Relaxed structures: In0.3125Ga0.6875As0.25Sb0.75/GaAs0.3125Sb0.6875 on GaSb(001)

Each layer is strained to the substrate's lattice, and an alloy is one quasirandom cell.

A superlattice of the two layers (As15Ga39In9Sb33), relaxed in r2SCAN:
96
Lattice="8.6394 0 0 0 8.6394 0 0 0 35.9483" pbc="T T T"
Ga 8.621 4.354 0.56
Ga 4.332 4.458 0.654
Ga 4.339 8.515 0.797
In 8.609 8.605 0.755
Sb 2.132 4.353 2.076
As 2.254 8.599 2.12
Sb 6.499 4.436 2.189
As 6.376 8.512 2.232
In 6.433 2.05 3.713
In 2.217 2.067 3.663
In 2.147 6.566 3.755
Ga 6.464 6.595 3.785
Sb 0.03 2.008 5.362
Sb 4.374 6.513 5.419
Sb 8.559 6.616 5.406
Sb 4.3 2.131 5.489
Ga 4.327 4.337 6.912
In 8.625 4.286 6.933
Ga 4.241 8.625 7.025
Ga 0.097 0.022 7.074
As 2.194 0.01 8.483
Sb 6.463 0.022 8.489
Sb 2.272 4.31 8.529
Sb 6.361 4.288 8.554
Ga 2.203 6.592 9.9
Ga 2.285 2.051 9.995
Ga 6.447 6.5 9.976
Ga 6.339 2.125 10.074
Sb 8.634 2.184 11.414
Sb 0.019 6.45 11.39
As 4.314 2.077 11.522
Sb 4.307 6.525 11.499
Ga 4.32 4.211 12.84
Ga 8.634 4.326 12.92
Ga 4.329 0.061 13.048
In 8.615 8.626 13.124
As 2.278 0.032 14.445
Sb 2.181 4.29 14.366
Sb 6.451 4.379 14.443
As 6.351 8.574 14.532
In 2.228 6.557 15.979
Ga 6.405 6.577 16
In 2.183 2.086 16.058
In 6.455 2.068 16.069
Sb 8.565 6.548 17.555
Sb 4.39 6.516 17.72
Sb 0.009 2.105 17.77
Sb 4.309 2.126 17.828
Ga 8.627 4.393 19.087
Ga 4.336 4.346 19.224
Ga 0.066 8.572 19.275
Ga 4.243 8.615 19.352
Sb 2.118 4.365 20.651
Sb 6.528 4.351 20.695
As 2.126 8.592 20.709
Sb 6.506 8.614 20.781
Ga 2.062 2.079 22.05
Ga 6.613 2.192 22.199
Ga 2.139 6.555 22.174
Ga 6.499 6.452 22.292
Sb 4.295 2.169 23.517
As 4.285 6.471 23.548
As 0.059 2.165 23.553
As 0.036 6.478 23.575
Ga 0.018 0 24.864
Ga 0.109 4.328 24.928
Ga 4.312 8.546 24.909
Ga 4.21 4.412 24.973
As 2.152 4.341 26.38
Sb 6.487 4.338 26.398
Sb 2.154 8.633 26.396
Sb 6.494 8.629 26.384
Ga 2.161 2.272 27.793
Ga 2.145 6.382 27.813
Ga 6.479 2.149 27.904
Ga 6.498 6.499 27.931
Sb 0.04 2.171 29.384
Sb 4.28 2.163 29.378
Sb 0.046 6.474 29.396
Sb 4.279 6.483 29.387
Ga 4.185 0.008 30.945
Ga 0.006 4.33 30.902
Ga 4.314 4.317 30.886
Ga 0.135 8.633 30.92
Sb 6.495 8.636 32.322
As 2.141 0.002 32.413
Sb 2.165 4.317 32.408
Sb 6.475 4.328 32.389
Ga 2.086 2.07 33.842
Ga 6.562 2.139 33.845
Ga 2.169 6.568 33.844
Ga 6.465 6.507 33.884
As 8.626 2.199 35.216
As 8.639 6.442 35.153
As 4.317 6.534 35.225
Sb 4.341 2.122 35.296
